Relaxed structures: ScZrBi

Biaxial strain was applied to ScZrBi in the (110) plane. Positive strain is tensile. Indices refer to the conventional cell of the ordered crystal (I4/mmm). The atoms and the rest of the lattice relaxed, so that the only stress is the imposed one.

ScZrBi (I4/mmm), relaxed in PBEsol (GPAW):
{"group": "I4/mmm", "cell": {"a": 4.176, "c": 16.034}, "sites": [["Bi", "4e", 0, 0, 0.3573], ["Sc", "4e", 0, 0, 0.1722], ["Zr", "4c", 0, 0.5, 0]]}

ScZrBi (I4/mmm), relaxed in vdW-DF2 (VASP):
{"group": "I4/mmm", "cell": {"a": 4.388, "c": 16.36}, "sites": [["Bi", "4e", 0, 0, 0.3521], ["Sc", "4e", 0, 0, 0.1627], ["Zr", "4c", 0, 0.5, 0]]}

ScZrBi (I4/mmm), -1.5% biaxial strain in the (110) plane, relaxed in r2SCAN (VASP):
{"group": "Fmmm", "cell": {"a": 5.909, "b": 6.063, "c": 15.965}, "sites": [["Bi", "8i", 0, 0, 0.3563], ["Sc", "8i", 0, 0, 0.1703], ["Zr", "8e", 0.25, 0.25, 0]]}

ScZrBi (I4/mmm), -1.5% biaxial strain in the (110) plane, relaxed in PBEsol (GPAW):
{"group": "Fmmm", "cell": {"a": 5.817, "b": 5.962, "c": 15.794}, "sites": [["Bi", "8i", 0, 0, 0.3566], ["Sc", "8i", 0, 0, 0.1714], ["Zr", "8e", 0.25, 0.25, 0]]}

ScZrBi (I4/mmm), -1.5% biaxial strain in the (110) plane, relaxed in vdW-DF2 (VASP):
{"group": "Fmmm", "cell": {"a": 6.113, "b": 6.283, "c": 16.113}, "sites": [["Bi", "8i", 0, 0, 0.3516], ["Sc", "8i", 0, 0, 0.1619], ["Zr", "8e", 0.25, 0.25, 0]]}

ScZrBi (I4/mmm), -3% biaxial strain in the (110) plane, relaxed in r2SCAN (VASP):
{"group": "Fmmm", "cell": {"a": 5.819, "b": 6.131, "c": 15.722}, "sites": [["Bi", "8i", 0, 0, 0.3557], ["Sc", "8i", 0, 0, 0.1693], ["Zr", "8e", 0.25, 0.25, 0]]}

ScZrBi (I4/mmm), -3% biaxial strain in the (110) plane, relaxed in PBEsol (GPAW):
{"group": "Fmmm", "cell": {"a": 5.729, "b": 6.023, "c": 15.553}, "sites": [["Bi", "8i", 0, 0, 0.3559], ["Sc", "8i", 0, 0, 0.1704], ["Zr", "8e", 0.25, 0.25, 0]]}

ScZrBi (I4/mmm), -3% biaxial strain in the (110) plane, relaxed in vdW-DF2 (VASP):
{"group": "Fmmm", "cell": {"a": 6.02, "b": 6.364, "c": 15.868}, "sites": [["Bi", "8i", 0, 0, 0.3511], ["Sc", "8i", 0, 0, 0.1611], ["Zr", "8e", 0.25, 0.25, 0]]}

ScZrBi (I4/mmm), -4.5% biaxial strain in the (110) plane, relaxed in r2SCAN (VASP):
{"group": "Fmmm", "cell": {"a": 5.729, "b": 6.201, "c": 15.478}, "sites": [["Bi", "8i", 0, 0, 0.3549], ["Sc", "8i", 0, 0, 0.1682], ["Zr", "8e", 0.25, 0.25, 0]]}

ScZrBi (I4/mmm), -4.5% biaxial strain in the (110) plane, relaxed in PBEsol (GPAW):
{"group": "Fmmm", "cell": {"a": 5.64, "b": 6.093, "c": 15.313}, "sites": [["Bi", "8i", 0, 0, 0.3552], ["Sc", "8i", 0, 0, 0.1691], ["Zr", "8e", 0.25, 0.25, 0]]}

ScZrBi (I4/mmm), -4.5% biaxial strain in the (110) plane, relaxed in vdW-DF2 (VASP):
{"group": "Fmmm", "cell": {"a": 5.927, "b": 6.456, "c": 15.622}, "sites": [["Bi", "8i", 0, 0, 0.3507], ["Sc", "8i", 0, 0, 0.1602], ["Zr", "8e", 0.25, 0.25, 0]]}

ScZrBi (I4/mmm), -4.5% biaxial strain in the (110) plane, other dimensions held, relaxed in r2SCAN (VASP):
{"group": "Fmmm", "cell": {"a": 5.729, "b": 5.999, "c": 15.478}, "sites": [["Bi", "8i", 0, 0, 0.355], ["Sc", "8i", 0, 0, 0.17], ["Zr", "8e", 0.25, 0.25, 0]]}

ScZrBi (I4/mmm), -4.5% biaxial strain in the (110) plane, other dimensions held, relaxed in PBEsol (GPAW):
{"group": "Fmmm", "cell": {"a": 5.64, "b": 5.906, "c": 15.313}, "sites": [["Bi", "8i", 0, 0, 0.3551], ["Sc", "8i", 0, 0, 0.1706], ["Zr", "8e", 0.25, 0.25, 0]]}

ScZrBi (I4/mmm), -4.5% biaxial strain in the (110) plane, other dimensions held, relaxed in vdW-DF2 (VASP):
{"group": "Fmmm", "cell": {"a": 5.927, "b": 6.206, "c": 15.622}, "sites": [["Bi", "8i", 0, 0, 0.3505], ["Sc", "8i", 0, 0, 0.1625], ["Zr", "8e", 0.25, 0.25, 0]]}
